Relaxed structures: P63/mmc Mg(0001) on Cmcm ScGe2(010)

5 cells of Mg(0001) on 3 of ScGe2(010), with [1-100] along [101]; the film is strained by +3.6% and −1.0% in the plane and −0.6% along its normal. The learned potential PET-MAD placed the film on the substrate, for up to three pairs of terminations. DFT then relaxed up to 6 Å on each side of the interface, with the rest of the substrate held and the rest of the film rigid, and the same atoms of each slab alone.

The interface (Ge24Mg25Sc12), relaxed in r2SCAN+rVV10:
61
Lattice="3.7774 3.8681 0 -7.5549 3.8681 0 0 0 38.4" pbc="T T F"
Sc -4.727 3.869 6.715
Sc -0.95 3.869 6.715
Sc 2.828 3.869 6.715
Ge -2.838 1.934 6.933
Ge 0.939 1.934 6.933
Ge -2.838 5.802 6.933
Ge -0.946 1.931 8.766
Ge -4.724 5.799 8.766
Ge -0.946 5.799 8.766
Sc -6.613 3.862 9.5
Sc -2.835 3.862 9.5
Sc 0.942 3.863 9.5
Ge -2.833 1.934 11.651
Ge 0.944 1.934 11.651
Ge -4.722 3.868 11.692
Ge -0.944 3.868 11.692
Ge 2.833 3.868 11.692
Ge -2.833 5.802 11.651
Sc -0.944 1.934 13.876
Sc -4.722 5.802 13.876
Sc -0.944 5.802 13.876
Ge -6.611 3.868 14.567
Ge -2.833 3.868 14.567
Ge 0.944 3.868 14.567
Ge -4.725 3.862 16.235
Ge -0.943 3.866 16.231
Ge 2.831 3.865 16.232
Sc -2.835 1.943 16.958
Sc 0.946 1.921 16.957
Sc -2.84 5.793 17.023
Ge -0.948 1.926 19.112
Ge 0.941 3.859 19.057
Ge -2.83 3.842 19.16
Ge -6.62 3.881 19.162
Ge -4.747 5.814 19.169
Ge -0.926 5.774 19.179
Mg -0.645 3.572 21.297
Mg 2.52 4.177 21.303
Mg -2.849 5.799 21.293
Mg -3.589 2.732 21.529
Mg -5.872 5.051 21.523
Mg -1.831 2.128 23.961
Mg 1.15 2.953 23.965
Mg -7.154 3.674 23.967
Mg -4.128 4.473 24.001
Mg -1.118 5.234 23.973
Mg -3.591 2.722 26.54
Mg -0.569 3.495 26.54
Mg 2.453 4.269 26.54
Mg -5.857 5.043 26.54
Mg -2.836 5.816 26.54
Mg -1.846 2.15 29.119
Mg 1.176 2.923 29.119
Mg -7.134 3.697 29.119
Mg -4.112 4.471 29.119
Mg -1.09 5.244 29.119
Mg -3.592 2.72 31.718
Mg -0.57 3.493 31.718
Mg 2.452 4.267 31.718
Mg -5.858 5.04 31.718
Mg -2.836 5.814 31.718

The strained slab of P63/mmc Mg(0001) alone (Mg25), relaxed in r2SCAN+rVV10:
25
Lattice="3.7774 3.8681 0 -7.5549 3.8681 0 0 0 24" pbc="T T F"
Mg -3.608 2.706 6.791
Mg -0.586 3.48 6.791
Mg 2.436 4.254 6.792
Mg -5.874 5.027 6.791
Mg -2.852 5.801 6.791
Mg -1.865 2.139 9.434
Mg 1.157 2.912 9.434
Mg -7.154 3.686 9.434
Mg -4.132 4.46 9.434
Mg -1.11 5.233 9.434
Mg -3.605 2.714 11.997
Mg -0.583 3.488 11.997
Mg 2.438 4.261 11.997
Mg -5.872 5.035 11.997
Mg -2.85 5.809 11.997
Mg -1.86 2.142 14.576
Mg 1.162 2.916 14.576
Mg -7.148 3.689 14.576
Mg -4.126 4.463 14.576
Mg -1.105 5.236 14.576
Mg -3.606 2.712 17.175
Mg -0.584 3.485 17.175
Mg 2.438 4.259 17.175
Mg -5.872 5.033 17.175
Mg -2.85 5.806 17.175

The interface (Ge24Mg25Sc12), relaxed in r2SCAN+rVV10:
61
Lattice="3.7774 3.8681 0 -7.5549 3.8681 0 0 0 38.4" pbc="T T F"
Ge -2.835 1.933 6.526
Ge 0.943 1.933 6.526
Ge -4.716 3.877 6.534
Ge -0.939 3.877 6.534
Ge 2.838 3.877 6.534
Ge -2.835 5.801 6.526
Sc -0.946 1.933 8.802
Sc -4.723 5.801 8.802
Sc -0.946 5.801 8.802
Ge -6.61 3.868 9.388
Ge -2.832 3.868 9.388
Ge 0.945 3.868 9.388
Ge -4.722 3.868 11.104
Ge -0.944 3.868 11.104
Ge 2.833 3.868 11.104
Sc -2.833 1.934 11.795
Sc 0.944 1.934 11.795
Sc -2.833 5.802 11.795
Ge -0.944 1.934 14.02
Ge -6.611 3.868 13.979
Ge -2.833 3.868 13.979
Ge 0.944 3.868 13.979
Ge -4.722 5.802 14.02
Ge -0.944 5.802 14.02
Sc -0.972 3.849 16.156
Sc -4.696 3.89 16.171
Sc 2.836 3.864 16.174
Ge 0.952 1.928 16.798
Ge -2.903 1.919 16.917
Ge -2.771 5.826 16.934
Ge -0.966 1.911 18.606
Ge -4.71 5.818 18.715
Ge -0.928 5.825 18.926
Sc 0.909 3.822 18.979
Sc -6.599 3.915 19.022
Sc -2.801 3.884 19.022
Mg -1.617 1.212 21.459
Mg 1.34 1.919 21.569
Mg -0.942 4.22 21.576
Mg -3.283 6.316 21.642
Mg -4.16 3.361 21.676
Mg -0.003 0.506 24.133
Mg -2.262 2.831 24.158
Mg 0.758 3.615 24.17
Mg -4.56 5.151 24.214
Mg -1.516 5.904 24.219
Mg -1.736 1.082 26.754
Mg 1.286 1.856 26.754
Mg -4.003 3.403 26.754
Mg -0.981 4.176 26.754
Mg -3.247 6.497 26.754
Mg 0.009 0.51 29.333
Mg -2.257 2.831 29.333
Mg 0.765 3.604 29.333
Mg -4.524 5.152 29.333
Mg -1.502 5.925 29.333
Mg -1.737 1.08 31.932
Mg 1.285 1.853 31.932
Mg -4.003 3.401 31.932
Mg -0.981 4.174 31.932
Mg -3.248 6.495 31.932
